Relaxed point defects in Tm2CO2N2 (P-3m1)

Each is one defect in a periodic cell, named by the atoms that it adds and removes. Nearby atoms may have rearranged, and its site needn't be the most stable one. Unless it was free, the lattice is the bulk crystal's, which may come from another functional.

One O vacancy (C9N18O17Tm18, charge +1, atomic moments summing to 0.7 μB), loosely relaxed in r2SCAN:
62
Lattice="5.443 -3.1425 -8.0835 0 6.285 -8.0835 5.443 3.1425 8.0835" pbc="T T T"
N 5.446 3.134 -14.955
O 5.448 1.05 -12.949
O 3.723 4.243 -12.88
O 7.17 4.245 -12.878
Tm 5.442 1.045 -10.713
Tm 3.576 4.16 -10.662
Tm 7.318 4.155 -10.662
N 5.446 3.225 -9.34
C 1.822 3.145 -8.078
C 9.068 3.146 -8.076
C 5.446 3.16 -8.107
N 3.624 0.004 -6.872
N 7.27 0.005 -6.872
N 1.819 3.143 -6.851
N 5.446 3.091 -6.88
N 3.587 6.312 -6.879
N 7.307 6.313 -6.877
N 9.073 3.144 -6.849
Tm 5.446 -1.046 -5.64
Tm 3.639 2.082 -5.451
Tm 7.252 2.086 -5.452
Tm 1.807 5.249 -5.451
Tm 5.446 5.236 -5.474
Tm 9.087 5.246 -5.453
O 1.824 1.049 -4.866
O 9.071 1.047 -4.866
O 3.632 4.19 -4.88
O 7.263 4.194 -4.883
O 5.451 7.329 -4.882
O 5.447 0.94 -4.795
O 3.631 2.102 -3.208
O 7.257 2.098 -3.21
O 1.819 5.238 -3.208
O 5.446 5.24 -3.227
O 9.066 5.242 -3.21
Tm 1.811 1.047 -2.632
Tm 5.445 1.116 -2.579
Tm 9.081 1.051 -2.628
Tm 3.639 4.197 -2.621
Tm 7.252 4.191 -2.623
Tm 5.441 7.328 -2.624
N 3.701 -0.039 -1.256
N 7.189 -0.04 -1.254
N 1.819 3.145 -1.247
N 5.445 3.136 -1.227
N 9.071 3.145 -1.246
N 3.624 6.29 -1.226
N 7.266 6.289 -1.228
C 3.646 -0.007 -0.023
C 7.247 -0.007 -0.021
C 1.826 3.148 -0.02
C 5.445 3.138 0.006
C 9.066 3.148 -0.019
C 5.445 9.419 -0.019
N 5.446 3.142 1.233
Tm 3.624 2.096 2.633
Tm 7.271 2.104 2.632
Tm 5.446 5.236 2.615
O 3.629 2.093 4.876
O 7.257 2.087 4.874
O 5.445 5.241 4.863
N 5.445 3.141 6.838

One N vacancy (C9N17O18Tm18, charge -3), loosely relaxed in r2SCAN:
62
Lattice="5.443 -3.1425 -8.0835 0 6.285 -8.0835 5.443 3.1425 8.0835" pbc="T T T"
O 5.485 1.131 -13.089
O 7.204 4.113 -13.089
O 3.621 4.195 -12.996
Tm 5.458 1.089 -10.779
Tm 7.235 4.153 -10.777
Tm 3.651 4.18 -10.734
N 5.362 3.189 -9.302
C 3.621 0.033 -8.087
C 5.404 3.165 -8.071
C 0.443 6.03 -8.099
C 7.224 6.275 -8.088
C 7.243 0.043 -8.022
C 9.028 3.133 -8.021
N 3.607 0.016 -6.857
N 1.878 2.99 -6.9
N 3.794 6.305 -6.898
N 7.231 6.296 -6.859
N 7.283 0.091 -6.794
N 5.449 3.139 -6.845
N 9.006 3.075 -6.793
Tm 1.57 5.379 -6.275
Tm 5.437 -1.044 -5.546
Tm 9.066 5.241 -5.547
Tm 3.58 2.124 -5.376
Tm 7.275 2.086 -5.409
Tm 5.394 5.264 -5.374
O 5.422 1.052 -4.874
O 3.601 4.204 -4.878
O 7.244 4.207 -4.876
O 1.79 1.023 -4.822
O 9.115 1.024 -4.838
O 5.452 7.365 -4.821
O 5.452 -1.06 -3.29
O 9.085 5.238 -3.291
O 7.263 2.089 -3.198
O 3.593 2.095 -3.147
O 5.429 5.267 -3.148
O 1.796 5.246 -3.039
Tm 5.435 1.049 -2.652
Tm 3.599 4.212 -2.673
Tm 7.252 4.192 -2.655
Tm 9.165 0.991 -2.513
Tm 1.676 0.982 -2.303
Tm 5.423 7.48 -2.318
N 3.796 -0.026 -1.27
N 7.363 6.155 -1.272
N 7.207 -0.025 -1.233
N 5.466 3.129 -1.21
N 1.776 3.157 -1.162
N 9.069 3.197 -1.231
N 3.599 6.312 -1.161
C 3.743 -0.004 -0.042
C 5.459 3.133 0.018
C 7.318 6.188 -0.044
N 5.45 3.138 1.248
Tm 3.626 2.064 2.659
Tm 7.226 2.11 2.692
Tm 5.469 5.255 2.659
O 3.572 2.026 4.844
O 5.477 5.319 4.848
O 7.277 2.084 4.971
N 5.255 3.247 6.856

One N vacancy (C9N17O18Tm18, charge +1), loosely relaxed in r2SCAN:
62
Lattice="5.443 -3.1425 -8.0835 0 6.285 -8.0835 5.443 3.1425 8.0835" pbc="T T T"
C 5.441 3.145 -15.797
O 5.444 1.087 -13.013
O 3.668 4.171 -13.013
O 7.226 4.166 -13.013
Tm 5.445 1.053 -10.715
Tm 3.632 4.184 -10.715
Tm 7.25 4.189 -10.716
N 5.443 3.142 -9.343
C 5.444 3.142 -8.112
N 3.643 -0.001 -6.866
N 7.246 -0.003 -6.868
N 5.445 3.141 -6.883
N 1.821 3.153 -6.867
N 9.068 3.153 -6.868
N 3.623 6.273 -6.867
N 7.266 6.273 -6.867
Tm 5.448 -0.981 -5.453
Tm 3.63 2.098 -5.491
Tm 7.254 2.094 -5.492
Tm 1.873 5.2 -5.452
Tm 5.446 5.235 -5.492
Tm 9.012 5.206 -5.451
O 1.824 1.046 -4.878
O 5.443 1.059 -4.873
O 9.069 1.053 -4.877
O 3.645 4.184 -4.872
O 7.249 4.181 -4.874
O 5.443 7.325 -4.877
O 5.438 -1.037 -3.23
O 3.63 2.093 -3.228
O 7.253 2.099 -3.228
O 1.824 5.233 -3.23
O 5.439 5.235 -3.229
O 9.062 5.231 -3.229
Tm 1.854 1.074 -2.646
Tm 5.446 1.054 -2.612
Tm 9.028 1.07 -2.646
Tm 3.634 4.183 -2.612
Tm 7.25 4.188 -2.613
Tm 5.446 7.284 -2.645
N 3.625 0.004 -1.243
N 7.26 0.004 -1.243
N 1.816 3.138 -1.243
N 5.442 3.143 -1.23
N 9.069 3.139 -1.242
N 3.633 6.285 -1.244
N 7.252 6.285 -1.243
C 3.625 -0.004 -0.014
C 7.261 -0.005 -0.014
C 1.81 3.14 -0.014
C 5.443 3.143 -0.001
C 9.077 3.141 -0.013
C 3.628 6.29 -0.015
C 7.259 6.289 -0.013
N 5.443 3.142 1.229
Tm 3.631 2.099 2.606
Tm 7.253 2.092 2.604
Tm 5.446 5.234 2.605
O 3.648 2.104 4.89
O 7.239 2.109 4.888
O 5.439 5.216 4.889
N 5.445 3.139 7.275

One N vacancy (C9N17O18Tm18, charge -1, atomic moments summing to 1.2 μB), loosely relaxed in r2SCAN:
62
Lattice="5.443 -3.1425 -8.0835 0 6.285 -8.0835 5.443 3.1425 8.0835" pbc="T T T"
O 5.448 1.069 -13.036
O 3.654 4.174 -13.018
O 7.239 4.178 -13.036
Tm 5.444 1.074 -10.749
Tm 3.646 4.18 -10.742
Tm 7.236 4.174 -10.749
N 5.401 3.166 -9.318
C 3.621 0.032 -8.078
C 7.264 0.043 -8.073
C 9.037 3.115 -8.073
C 5.416 3.158 -8.087
C 7.225 6.276 -8.077
C 0.361 6.076 -7.816
N 1.834 3.01 -6.892
N 5.433 3.148 -6.859
N 3.753 6.333 -6.893
N 3.617 0.027 -6.848
N 7.281 0.07 -6.843
N 9.023 3.086 -6.844
N 7.228 6.282 -6.848
Tm 1.706 5.303 -5.85
Tm 5.449 -1.015 -5.524
Tm 9.048 5.213 -5.523
Tm 3.598 2.118 -5.44
Tm 7.269 2.09 -5.439
Tm 5.403 5.252 -5.44
O 5.434 1.065 -4.871
O 3.552 4.233 -4.931
O 7.236 4.191 -4.872
O 1.804 1.037 -4.825
O 9.088 1.036 -4.824
O 5.45 7.347 -4.826
O 5.441 -1.037 -3.263
O 9.061 5.235 -3.262
O 3.605 2.116 -3.201
O 7.281 2.079 -3.189
O 5.414 5.247 -3.201
O 1.775 5.258 -3.192
Tm 3.576 4.221 -2.67
Tm 5.438 1.06 -2.635
Tm 7.245 4.186 -2.636
Tm 1.783 1.029 -2.52
Tm 9.117 1.022 -2.507
Tm 5.441 7.368 -2.52
N 3.678 -0.01 -1.263
N 7.29 6.247 -1.262
N 7.22 -0.011 -1.222
N 5.444 3.142 -1.222
N 1.809 3.165 -1.216
N 9.062 3.18 -1.223
N 3.606 6.278 -1.217
C 3.71 0.017 -0.035
C 5.444 3.142 0.005
C 7.282 6.206 -0.035
N 5.443 3.142 1.237
Tm 3.643 2.095 2.642
Tm 7.25 2.102 2.641
Tm 5.446 5.224 2.642
O 3.616 2.09 4.892
O 7.269 2.086 4.891
O 5.442 5.251 4.893
N 5.46 3.132 7.1

One N vacancy (C9N17O18Tm18, charge -2, atomic moments summing to 0.6 μB), loosely relaxed in r2SCAN:
62
Lattice="5.443 -3.1425 -8.0835 0 6.285 -8.0835 5.443 3.1425 8.0835" pbc="T T T"
O 5.479 1.092 -13.047
O 7.238 4.137 -13.046
O 3.621 4.196 -12.99
Tm 5.451 1.074 -10.752
Tm 7.238 4.169 -10.752
Tm 3.641 4.182 -10.739
N 5.368 3.185 -9.298
C 3.615 0.034 -8.072
C 5.398 3.168 -8.068
C 7.221 6.279 -8.072
C 7.257 0.015 -8.05
C 9.059 3.135 -8.049
C 0.435 6.033 -8.005
N 1.84 2.993 -6.907
N 3.771 6.338 -6.908
N 3.601 0.021 -6.843
N 7.278 0.063 -6.82
N 5.432 3.148 -6.84
N 9.027 3.093 -6.82
N 7.225 6.297 -6.843
Tm 1.615 5.354 -6.106
Tm 5.441 -1.051 -5.519
Tm 9.073 5.243 -5.519
Tm 3.592 2.135 -5.414
Tm 7.273 2.085 -5.417
Tm 5.391 5.249 -5.416
O 5.43 1.062 -4.864
O 3.563 4.229 -4.895
O 7.239 4.193 -4.866
O 1.793 1.034 -4.816
O 9.103 1.03 -4.828
O 5.443 7.358 -4.816
O 5.449 -1.057 -3.268
O 9.083 5.235 -3.268
O 3.608 2.11 -3.185
O 7.278 2.083 -3.185
O 5.418 5.248 -3.187
O 1.785 5.254 -3.043
Tm 3.585 4.215 -2.668
Tm 5.444 1.048 -2.642
Tm 7.256 4.188 -2.643
Tm 1.757 1.02 -2.494
Tm 9.147 1.002 -2.485
Tm 5.437 7.395 -2.493
N 3.716 -0.01 -1.279
N 7.309 6.214 -1.279
N 7.213 -0.02 -1.217
N 1.802 3.119 -1.191
N 5.457 3.134 -1.219
N 9.066 3.19 -1.217
N 3.642 6.307 -1.19
C 3.718 0.013 -0.051
C 7.29 6.201 -0.05
C 5.451 3.138 0.009
N 5.446 3.141 1.24
Tm 3.624 2.086 2.655
Tm 7.238 2.106 2.663
Tm 5.449 5.245 2.655
O 3.596 2.064 4.878
O 7.27 2.086 4.916
O 5.451 5.28 4.879
N 5.354 3.194 6.963

One N vacancy (C9N17O18Tm18, charge -4, atomic moments summing to 0.6 μB), loosely relaxed in r2SCAN:
62
Lattice="5.443 -3.1425 -8.0835 0 6.285 -8.0835 5.443 3.1425 8.0835" pbc="T T T"
O 5.446 1.115 -13.062
O 7.201 4.152 -13.06
O 3.619 4.197 -12.913
Tm 5.468 1.068 -10.786
Tm 7.249 4.163 -10.787
Tm 3.569 4.222 -10.523
N 5.42 3.157 -9.282
C 3.656 -0.038 -8.079
C 5.443 3.143 -8.057
C 1.749 3.492 -8.104
C 0.406 6.05 -8.146
C 3.295 6.163 -8.105
C 7.303 6.28 -8.079
C 7.231 0.025 -8.041
C 9.037 3.152 -8.042
N 1.839 2.9 -6.919
N 3.851 6.384 -6.92
N 3.641 -0.053 -6.85
N 7.24 0.071 -6.813
N 5.471 3.126 -6.828
N 9.002 3.122 -6.813
N 7.308 6.3 -6.85
Tm 1.788 5.253 -6.416
Tm 3.546 2.145 -5.49
Tm 5.36 5.283 -5.492
Tm 5.43 -1.029 -5.418
Tm 7.25 2.097 -5.386
Tm 9.045 5.243 -5.421
O 9.098 1.032 -4.875
O 3.595 4.21 -4.917
O 1.823 1.009 -4.797
O 5.405 1.062 -4.842
O 7.225 4.213 -4.844
O 5.478 7.343 -4.799
O 5.438 -1.059 -3.204
O 3.595 2.12 -3.2
O 7.277 2.085 -3.168
O 9.083 5.244 -3.207
O 5.4 5.254 -3.2
O 1.805 5.245 -3.038
Tm 3.593 4.206 -2.693
Tm 9.131 1.009 -2.624
Tm 7.241 4.244 -2.551
Tm 1.847 1.014 -2.46
Tm 5.391 1.036 -2.549
Tm 5.491 7.324 -2.462
N 7.297 -0.023 -1.223
N 3.756 0.078 -1.248
N 1.784 3.131 -1.183
N 5.434 3.148 -1.207
N 9.112 3.119 -1.223
N 7.253 6.137 -1.247
N 3.624 6.317 -1.183
C 5.456 3.135 0.021
N 5.471 3.126 1.249
Tm 3.632 2.003 2.583
Tm 5.526 5.279 2.585
Tm 7.254 2.094 2.686
O 3.617 2.047 4.846
O 5.476 5.271 4.85
O 7.246 2.104 4.945
N 5.332 3.205 6.902

One Tm vacancy (C9N18O18Tm17, charge -3), loosely relaxed in r2SCAN:
62
Lattice="5.443 -3.1425 -8.0835 0 6.285 -8.0835 5.443 3.1425 8.0835" pbc="T T T"
N 5.443 2.739 -15.027
O 5.445 1.019 -12.9
O 3.497 4.111 -12.921
O 7.39 4.111 -12.922
Tm 3.643 4.199 -10.785
Tm 7.24 4.196 -10.786
Tm 5.439 1.024 -10.677
N 5.439 3.045 -9.305
C 5.442 3.119 -8.082
N 3.283 0.198 -6.942
N 7.602 0.197 -6.944
N 1.796 3.128 -6.858
N 9.09 3.129 -6.856
N 5.444 3.191 -6.855
N 3.673 6.257 -6.855
N 7.214 6.254 -6.854
Tm 3.641 2.057 -5.452
Tm 7.245 2.059 -5.454
Tm 5.441 5.234 -5.455
Tm 1.79 5.263 -5.453
Tm 9.097 5.261 -5.455
O 3.623 4.183 -4.868
O 7.264 4.186 -4.869
O 5.446 7.336 -4.869
O 1.793 1.059 -4.818
O 9.093 1.058 -4.818
O 5.443 1.197 -4.838
O 3.598 2.099 -3.19
O 7.281 2.097 -3.191
O 1.802 5.209 -3.19
O 5.442 5.237 -3.22
O 9.076 5.211 -3.191
O 5.44 -1.049 -2.986
Tm 5.441 1.027 -2.703
Tm 1.794 1.053 -2.595
Tm 9.091 1.058 -2.594
Tm 3.616 4.182 -2.637
Tm 7.269 4.178 -2.638
Tm 5.439 7.346 -2.637
N 1.79 3.126 -1.273
N 9.092 3.127 -1.272
N 3.545 0.046 -1.221
N 7.336 0.047 -1.221
N 5.441 3.163 -1.231
N 3.645 6.273 -1.229
N 7.236 6.272 -1.231
C 1.966 3.227 -0.051
C 5.442 9.249 -0.051
C 3.609 0.009 0.001
C 7.275 0.008 0.002
C 5.442 3.162 0
C 8.918 3.228 -0.049
C 3.646 6.272 0.002
C 7.237 6.271 0
N 5.443 3.161 1.226
Tm 3.593 2.1 2.632
Tm 7.293 2.101 2.631
Tm 5.441 5.235 2.649
O 3.643 2.115 4.896
O 7.236 2.112 4.893
O 5.443 5.237 4.88
N 5.441 3.168 6.811

One C vacancy (C8N18O18Tm18, charge -4), loosely relaxed in r2SCAN:
62
Lattice="5.443 -3.1425 -8.0835 0 6.285 -8.0835 5.443 3.1425 8.0835" pbc="T T T"
N 5.443 3.142 -14.608
O 5.444 0.968 -12.941
O 3.561 4.229 -12.943
O 7.326 4.231 -12.942
Tm 5.439 1.066 -10.75
Tm 3.642 4.184 -10.749
Tm 7.24 4.181 -10.75
N 5.44 3.144 -9.302
C 3.6 0.047 -8.083
C 5.442 3.143 -8.073
N 3.58 0.038 -6.855
N 7.309 0.04 -6.857
N 1.824 3.079 -6.856
N 9.063 3.077 -6.856
N 3.688 6.308 -6.856
N 7.2 6.308 -6.856
N 5.444 3.142 -6.847
Tm 5.442 -1.227 -5.619
Tm 1.657 5.329 -5.621
Tm 9.227 5.328 -5.619
Tm 3.615 2.087 -5.395
Tm 7.273 2.088 -5.393
Tm 5.441 5.254 -5.396
O 5.445 1.066 -4.886
O 3.647 4.179 -4.886
O 7.242 4.183 -4.886
O 1.794 1.034 -4.842
O 9.095 1.034 -4.84
O 5.447 7.357 -4.841
O 5.441 -1.072 -3.241
O 3.639 2.106 -3.195
O 7.238 2.103 -3.195
O 5.442 5.223 -3.196
O 1.787 5.251 -3.242
O 9.091 5.253 -3.24
Tm 5.44 1.031 -2.688
Tm 3.613 4.201 -2.689
Tm 7.272 4.196 -2.688
Tm 1.653 0.952 -2.464
Tm 9.231 0.956 -2.463
Tm 5.442 7.52 -2.463
N 3.685 -0.022 -1.227
N 7.197 -0.021 -1.227
N 5.441 3.144 -1.237
N 1.821 3.208 -1.227
N 9.06 3.206 -1.226
N 3.575 6.246 -1.227
N 7.304 6.247 -1.227
C 3.683 0.001 0.001
C 7.202 0.001 0
C 5.443 3.143 -0.01
C 1.843 3.193 0
C 3.599 6.235 0
C 7.283 6.238 0
N 5.445 3.142 1.219
Tm 3.645 2.103 2.669
Tm 7.243 2.104 2.667
Tm 5.442 5.22 2.668
O 3.555 2.055 4.86
O 7.325 2.054 4.856
O 5.443 5.32 4.86
N 5.441 3.144 6.532

One C vacancy (C8N18O18Tm18, charge -3, atomic moments summing to 0.8 μB), relaxed in r2SCAN:
62
Lattice="5.443 -3.1425 -8.0835 0 6.285 -8.0835 5.443 3.1425 8.0835" pbc="T T T"
N 5.442 3.144 -14.728
O 5.444 0.995 -12.949
O 3.583 4.216 -12.947
O 7.302 4.218 -12.948
Tm 5.44 1.065 -10.744
Tm 3.642 4.183 -10.743
Tm 7.243 4.181 -10.744
N 5.441 3.144 -9.307
C 3.603 0.042 -8.082
C 1.837 3.101 -8.083
C 5.442 3.143 -8.077
N 3.584 0.033 -6.855
N 7.304 0.035 -6.856
N 1.821 3.087 -6.856
N 9.065 3.085 -6.856
N 3.68 6.307 -6.856
N 7.207 6.307 -6.855
N 5.443 3.142 -6.85
Tm 5.441 -1.186 -5.614
Tm 1.694 5.309 -5.615
Tm 9.192 5.308 -5.613
Tm 3.616 2.086 -5.406
Tm 7.272 2.089 -5.404
Tm 5.441 5.254 -5.406
O 5.445 1.048 -4.89
O 3.63 4.187 -4.89
O 7.257 4.192 -4.891
O 1.794 1.037 -4.836
O 9.092 1.035 -4.835
O 5.446 7.356 -4.836
O 5.442 -1.071 -3.247
O 3.625 2.098 -3.191
O 7.252 2.095 -3.191
O 1.79 5.249 -3.248
O 5.443 5.238 -3.191
O 9.09 5.252 -3.247
Tm 5.439 1.031 -2.675
Tm 3.614 4.201 -2.679
Tm 7.272 4.198 -2.677
Tm 1.692 0.975 -2.469
Tm 9.194 0.979 -2.468
Tm 5.441 7.473 -2.47
N 3.677 -0.021 -1.228
N 7.204 -0.02 -1.227
N 5.442 3.143 -1.234
N 1.82 3.201 -1.227
N 9.062 3.199 -1.227
N 3.581 6.251 -1.227
N 7.299 6.253 -1.228
C 3.675 0 0
C 7.209 0.001 0.001
C 5.443 3.143 -0.007
C 1.839 3.187 0
C 3.602 6.241 0
N 5.444 3.142 1.223
Tm 3.644 2.102 2.663
Tm 7.243 2.105 2.662
Tm 5.441 5.221 2.662
O 3.58 2.07 4.866
O 7.301 2.067 4.865
O 5.443 5.292 4.866
N 5.442 3.142 6.648

One interstitial O atom (C9N18O19Tm18, charge -2), loosely relaxed in r2SCAN:
64
Lattice="5.443 -3.1425 -8.0835 0 6.285 -8.0835 5.443 3.1425 8.0835" pbc="T T T"
N 5.444 3.14 -14.95
O 5.44 0.868 -13.012
O 3.483 4.275 -13.013
O 7.411 4.272 -13.014
O 5.442 3.138 -12.13
Tm 5.444 1.157 -10.811
Tm 3.726 4.128 -10.813
Tm 7.155 4.13 -10.815
N 5.442 3.139 -9.307
C 5.443 3.139 -8.08
N 3.614 0.025 -6.858
N 7.275 0.026 -6.859
N 1.832 3.109 -6.86
N 5.444 3.139 -6.854
N 9.056 3.109 -6.858
N 3.663 6.281 -6.859
N 7.225 6.281 -6.86
Tm 3.63 2.096 -5.474
Tm 7.253 2.09 -5.473
Tm 5.446 5.229 -5.473
Tm 5.445 -1.163 -5.36
Tm 1.718 5.286 -5.361
Tm 9.167 5.295 -5.364
O 1.824 1.045 -4.861
O 5.441 1.048 -4.896
O 9.071 1.05 -4.861
O 3.636 4.184 -4.894
O 7.259 4.181 -4.894
O 5.447 7.32 -4.86
O 5.44 -0.877 -3.161
O 3.619 2.087 -3.233
O 7.264 2.09 -3.23
O 1.962 5.149 -3.16
O 8.92 5.145 -3.163
O 5.442 5.245 -3.23
Tm 1.808 1.044 -2.618
Tm 9.077 1.045 -2.619
Tm 5.443 1.105 -2.621
Tm 3.678 4.154 -2.622
Tm 7.209 4.158 -2.62
Tm 5.445 7.335 -2.616
N 3.611 0.027 -1.233
N 7.275 0.028 -1.233
N 1.829 3.11 -1.232
N 5.443 3.14 -1.227
N 9.053 3.11 -1.232
N 3.662 6.283 -1.232
N 7.222 6.281 -1.233
C 3.636 0.009 -0.004
C 7.251 0.01 -0.005
C 1.828 3.139 -0.004
C 5.444 3.14 -0.004
C 9.057 3.139 -0.003
C 3.636 6.269 -0.004
C 7.25 6.268 -0.005
N 5.446 3.139 1.22
Tm 3.68 2.123 2.612
Tm 7.209 2.12 2.612
Tm 5.449 5.175 2.612
O 3.631 2.093 4.89
O 7.254 2.095 4.886
O 5.442 5.232 4.886
N 5.441 3.14 6.848
C 5.443 3.14 8.073

One interstitial N atom (C9N19O18Tm18, charge +1), loosely relaxed in r2SCAN:
64
Lattice="5.443 -3.1425 -8.0835 0 6.285 -8.0835 5.443 3.1425 8.0835" pbc="T T T"
N 5.414 3.127 -14.931
O 5.424 1.096 -12.893
O 7.174 4.133 -12.89
O 3.624 4.159 -12.912
Tm 5.422 1.061 -10.645
Tm 7.205 4.148 -10.642
Tm 3.619 4.165 -10.644
N 5.424 3.121 -9.291
C 5.43 3.119 -8.061
C 3.594 6.276 -8.06
C 10.867 6.264 -8.077
N 7.238 6.322 -6.85
N 3.556 -0.051 -6.849
N 7.291 -0.06 -6.839
N 5.436 3.116 -6.836
N 9.114 3.092 -6.84
N 1.792 3.154 -6.83
N 3.578 6.247 -6.83
Tm 5.413 -1.088 -5.463
Tm 3.601 2.065 -5.497
Tm 7.276 2.054 -5.478
Tm 1.792 5.218 -5.466
Tm 5.425 5.23 -5.498
Tm 9.066 5.232 -5.465
O 1.741 0.995 -4.908
O 5.433 1.009 -4.915
O 9.131 0.98 -4.883
O 3.614 4.165 -4.891
O 7.257 4.171 -4.918
O 5.426 7.376 -4.906
O 3.578 2.049 -3.273
O 7.282 2.046 -3.278
O 5.431 5.256 -3.273
O 5.411 -1.084 -3.198
O 1.808 5.207 -3.189
O 9.06 5.238 -3.201
Tm 5.427 1.006 -2.698
Tm 3.611 4.169 -2.705
Tm 7.26 4.173 -2.702
Tm 1.797 1.018 -2.598
Tm 9.065 1.023 -2.603
Tm 5.428 7.314 -2.593
N 5.532 3.063 -1.505
N 3.615 0.022 -1.205
N 7.22 0.007 -1.226
N 1.847 3.12 -1.214
N 9.017 3.123 -1.224
N 3.635 6.219 -1.215
N 7.205 6.237 -1.206
C 5.325 3.178 -0.308
C 7.231 0.023 0.001
C 1.845 3.099 0.012
C 9.008 3.106 0.003
C 3.654 6.231 0.01
C 7.219 6.269 0.023
N 4.762 2.731 0.886
N 5.436 3.871 0.894
Tm 7.309 2.035 2.704
Tm 3.51 2 2.754
Tm 5.435 5.337 2.751
O 3.577 2.045 4.943
O 7.255 2.061 4.899
O 5.436 5.254 4.938
N 5.435 3.115 6.861

One interstitial N atom (C9N19O18Tm18, charge +3), loosely relaxed in r2SCAN:
64
Lattice="5.443 -3.1425 -8.0835 0 6.285 -8.0835 5.443 3.1425 8.0835" pbc="T T T"
N 5.443 3.151 -14.958
O 3.643 4.285 -12.98
O 6.955 4.365 -12.996
O 5.482 1.09 -12.895
N 6.598 4.572 -11.772
Tm 5.46 1.099 -10.695
Tm 3.522 4.163 -10.645
Tm 7.594 3.996 -9.877
N 5.406 3.247 -9.294
C 1.809 3.17 -8.074
C 5.384 3.191 -8.056
N 7.254 -0.003 -6.875
N 3.394 0.138 -6.949
N 3.493 6.367 -6.863
N 5.405 3.139 -6.834
N 1.768 3.19 -6.844
N 7.246 6.323 -6.832
N 9.082 3.14 -6.726
Tm 5.166 -0.885 -5.979
Tm 1.812 5.182 -5.495
Tm 5.44 5.24 -5.459
Tm 3.572 2.125 -5.445
Tm 7.223 2.077 -5.431
Tm 9.079 5.279 -5.425
O 5.37 0.993 -4.898
O 3.596 4.208 -4.87
O 7.268 4.191 -4.886
O 5.416 7.353 -4.867
O 9.052 0.998 -4.815
O 1.783 1.071 -4.823
O 5.512 -1.084 -3.597
O 5.465 5.229 -3.253
O 3.618 2.109 -3.196
O 7.22 2.08 -3.222
O 9.066 5.287 -3.221
O 1.891 5.407 -3.13
Tm 9.044 1.012 -2.616
Tm 1.785 1.064 -2.603
Tm 5.419 1.158 -2.561
Tm 3.671 4.191 -2.629
Tm 7.26 4.19 -2.645
Tm 5.464 7.305 -2.628
N 1.825 3.204 -1.251
N 9.047 3.16 -1.307
N 3.736 -0.06 -1.232
N 7.154 -0.015 -1.208
N 5.455 3.116 -1.22
N 7.29 6.291 -1.22
N 3.992 6.078 -1.06
C 8.93 3.227 -0.096
C 3.616 0.01 -0.005
C 7.191 0.031 0.03
C 5.418 3.138 0.01
C 1.829 3.172 -0.026
C 5.426 9.405 -0.025
C 3.843 6.165 0.163
N 5.381 3.163 1.24
Tm 3.682 2.131 2.592
Tm 7.204 2.137 2.641
Tm 5.423 5.248 2.691
O 7.245 2.1 4.886
O 5.412 5.261 4.907
O 3.52 1.948 4.955
N 5.398 3.108 6.833

One interstitial N atom (C9N19O18Tm18, charge -1), loosely relaxed in r2SCAN:
64
Lattice="5.443 -3.1425 -8.0835 0 6.285 -8.0835 5.443 3.1425 8.0835" pbc="T T T"
N 5.403 3.119 -14.926
O 3.6 4.186 -12.951
O 5.423 1.025 -12.945
O 7.19 4.151 -12.936
Tm 5.428 1.027 -10.7
Tm 3.603 4.195 -10.704
Tm 7.223 4.169 -10.692
N 5.426 3.137 -9.3
C 3.642 -0.002 -8.073
C 7.145 -0.006 -8.062
C 5.425 3.134 -8.072
C 9.064 3.137 -8.08
C 1.816 3.153 -8.074
C 3.555 6.178 -8.064
C 7.249 6.285 -8.08
C 10.852 6.268 -8.071
N 9.055 3.141 -6.852
N 7.251 6.27 -6.851
N 3.652 0.007 -6.844
N 7.063 0.003 -6.838
N 1.828 3.148 -6.844
N 5.427 3.132 -6.843
N 3.516 6.09 -6.841
Tm 7.251 2.08 -5.466
Tm 5.42 5.241 -5.468
Tm 5.399 -1.037 -5.431
Tm 3.625 2.092 -5.433
Tm 1.796 5.196 -5.433
Tm 9.057 5.229 -5.442
O 9.081 0.991 -4.929
O 7.241 4.184 -4.886
O 5.404 7.363 -4.919
O 1.83 1.059 -4.831
O 5.432 1.062 -4.823
O 3.631 4.168 -4.822
O 7.296 2.07 -3.253
O 5.442 5.284 -3.254
O 5.418 -1.039 -3.183
O 3.596 2.078 -3.186
O 1.806 5.209 -3.182
O 9.081 5.247 -3.205
Tm 1.799 1.037 -2.603
Tm 9.073 1.026 -2.645
Tm 5.439 1.096 -2.581
Tm 3.671 4.166 -2.586
Tm 7.242 4.181 -2.627
Tm 5.422 7.344 -2.644
N 5.565 3.226 -1.414
N 3.595 -0.025 -1.207
N 7.25 0.008 -1.225
N 1.779 3.131 -1.206
N 9.082 3.131 -1.218
N 3.626 6.279 -1.225
N 7.25 6.305 -1.219
C 5.355 3.071 -0.155
N 4.499 2.494 0.644
N 5.881 3.397 1.081
Tm 3.533 2.037 2.585
Tm 7.232 2.118 2.586
Tm 5.446 5.21 2.591
O 3.585 2.073 4.89
O 7.23 2.089 4.867
O 5.428 5.22 4.87
N 5.417 3.133 6.866
